Relaxed structures: In0.1875Al0.375Ga0.4375As/Al0.625Ga0.375As0.8125P0.1875 on GaAs(001)

Each layer is strained to the substrate's lattice, and an alloy is one quasirandom cell.

A superlattice of the two layers (Al22As43Ga21In5P5), relaxed in r2SCAN:
96
Lattice="7.9917 0 0 0 7.9917 0 0 0 34.2331" pbc="T T T"
In 7.982 4.038 0.735
In 0.003 7.952 0.749
Ga 3.998 -0.001 0.754
Ga 4.008 3.997 0.774
As 2.081 3.999 2.275
As 5.913 4.001 2.294
As 2.103 7.99 2.265
As 5.894 7.985 2.267
Al 2.036 1.99 3.673
Ga 5.947 1.986 3.682
Ga 2.051 6.002 3.68
Ga 5.941 6.005 3.692
As 0 1.903 5.027
As 0.003 6.083 5.028
As 3.988 1.998 5.15
As 3.993 5.995 5.165
Al 3.996 0.004 6.566
In 0.003 3.994 6.567
Ga 3.998 3.994 6.566
Al 7.99 7.99 6.553
As 2.009 0.002 7.985
As 5.98 0.001 7.988
As 2.11 3.993 8.083
As 5.888 3.988 8.081
Al 2.051 1.975 9.446
Al 2.047 6.016 9.438
Ga 5.937 6.009 9.446
Al 5.941 1.973 9.454
As 0.002 1.997 10.738
As 0.001 5.994 10.741
As 3.993 1.977 10.956
As 3.988 6.012 10.954
In 0 0 12.372
In 0.005 3.996 12.37
Ga 3.993 3.996 12.38
Ga 3.997 7.989 12.405
As 2.086 0.006 13.908
As 5.907 0.003 13.905
As 2.091 3.991 13.913
As 5.902 3.992 13.892
Al 2.029 1.993 15.325
Ga 5.948 2.002 15.314
Ga 2.034 6.001 15.309
Ga 5.954 5.989 15.297
As 7.98 1.993 16.692
As 7.982 6.001 16.682
As 3.995 1.986 16.784
As 4.003 6.007 16.76
Al 7.986 4.002 18.089
Al 7.944 7.989 18.128
Ga 3.999 4.01 18.154
Al 4.043 7.98 18.201
As 1.975 4.001 19.53
As 6.014 4.002 19.536
As 1.977 7.986 19.526
P 6.015 7.982 19.538
Al 1.992 1.996 20.929
Al 6.001 1.955 20.894
Ga 6.042 6.032 20.927
Ga 1.946 5.995 20.956
As 4.004 1.992 22.319
As 7.984 1.994 22.316
As 4 6.001 22.307
P 7.984 6.003 22.315
Ga 4.003 4.007 23.726
Ga 7.986 4.044 23.675
Al 0 7.951 23.683
Ga 3.996 7.982 23.736
As 1.98 4.013 25.124
As 6.013 4.013 25.124
As 1.977 7.977 25.123
As 6.015 7.976 25.122
Al 1.985 1.993 26.517
Al 6.009 1.998 26.508
Al 1.951 6.002 26.562
Al 6.042 5.995 26.553
As 4.004 1.987 27.912
As 7.987 1.99 27.944
As 4.003 6.005 27.904
P 7.986 6.006 27.939
Ga 3.999 4.008 29.303
Al 7.99 4.044 29.292
Al 7.952 7.948 29.337
Al 4.042 7.978 29.341
As 2.004 4.007 30.707
As 5.991 4.006 30.709
As 2.01 7.979 30.706
P 5.988 7.976 30.708
Al 2.029 1.996 32.099
Al 5.967 1.953 32.059
Ga 1.995 5.994 32.14
Ga 6.001 6.032 32.104
As 7.983 1.993 33.394
P 7.985 6.002 33.395
As 4.008 1.998 33.555
As 4.008 5.994 33.569
